Relaxed crystal structures

La2CeO5 (C2/c), relaxed in r2SCAN:
{"group": "C2/c", "cell": {"a": 12.315, "b": 5.749, "c": 8.011, "beta": 110.19}, "sites": [["Ce", "4a", 0, 0, 0], ["La", "8f", 0.1728, 0.5294, 0.3321], ["O", "4e", 0, 0.8016, 0.25], ["O", "8f", 0.1592, 0.2496, 0.107], ["O", "8f", 0.1384, 0.2434, 0.5275]]}

La2CeO5 (Pbam), relaxed in r2SCAN:
{"group": "Pbam", "cell": {"a": 6.414, "b": 10.213, "c": 3.576}, "sites": [["Ce", "2a", 0, 0, 0], ["La", "4h", 0.0243, 0.3303, 0.5], ["O", "2c", 0, 0.5, 0], ["O", "4h", 0.1559, 0.0935, 0.5], ["O", "4g", 0.3333, 0.3025, 0]]}

La2CeO5 (P21/m), relaxed in r2SCAN:
{"group": "P2_1/m", "cell": {"a": 6.969, "b": 3.853, "c": 9.85, "beta": 106.01}, "sites": [["La", "2e", 0.2539, 0.25, 0.0112], ["La", "2e", 0.0613, 0.25, 0.3507], ["Ce", "2e", 0.5322, 0.75, 0.3412], ["O", "2e", 0.9379, 0.25, 0.1037], ["O", "2e", 0.4839, 0.75, 0.1142], ["O", "2e", 0.3552, 0.25, 0.2694], ["O", "2e", 0.8652, 0.75, 0.3669], ["O", "2e", 0.6802, 0.25, 0.5234]]}

La2CeO5 (Pnma), relaxed in r2SCAN:
{"group": "Pnma", "cell": {"a": 10.27, "b": 7.124, "c": 6.353}, "sites": [["La", "8d", 0.1719, 0.0024, 0.0197], ["Ce", "4c", 0.0044, 0.25, 0.5473], ["O", "4c", 0.0046, 0.25, 0.9473], ["O", "4c", 0.1881, 0.25, 0.3371], ["O", "4c", 0.292, 0.25, 0.8182], ["O", "8d", 0.0954, 0.5235, 0.652]]}

La2CeO5 (Pnma), relaxed in r2SCAN:
{"group": "Pnma", "cell": {"a": 11.435, "b": 3.989, "c": 12.068}, "sites": [["La", "4c", 0.1355, 0.25, 0.2386], ["La", "4c", 0.1251, 0.25, 0.5692], ["Ce", "4c", 0.1514, 0.25, 0.9077], ["O", "4c", 0.5046, 0.25, 0.1023], ["O", "4c", 0.2449, 0.25, 0.0652], ["O", "4c", 0.2382, 0.25, 0.7475], ["O", "4c", 0.4763, 0.25, 0.6494], ["O", "4c", 0.2636, 0.25, 0.4056]]}
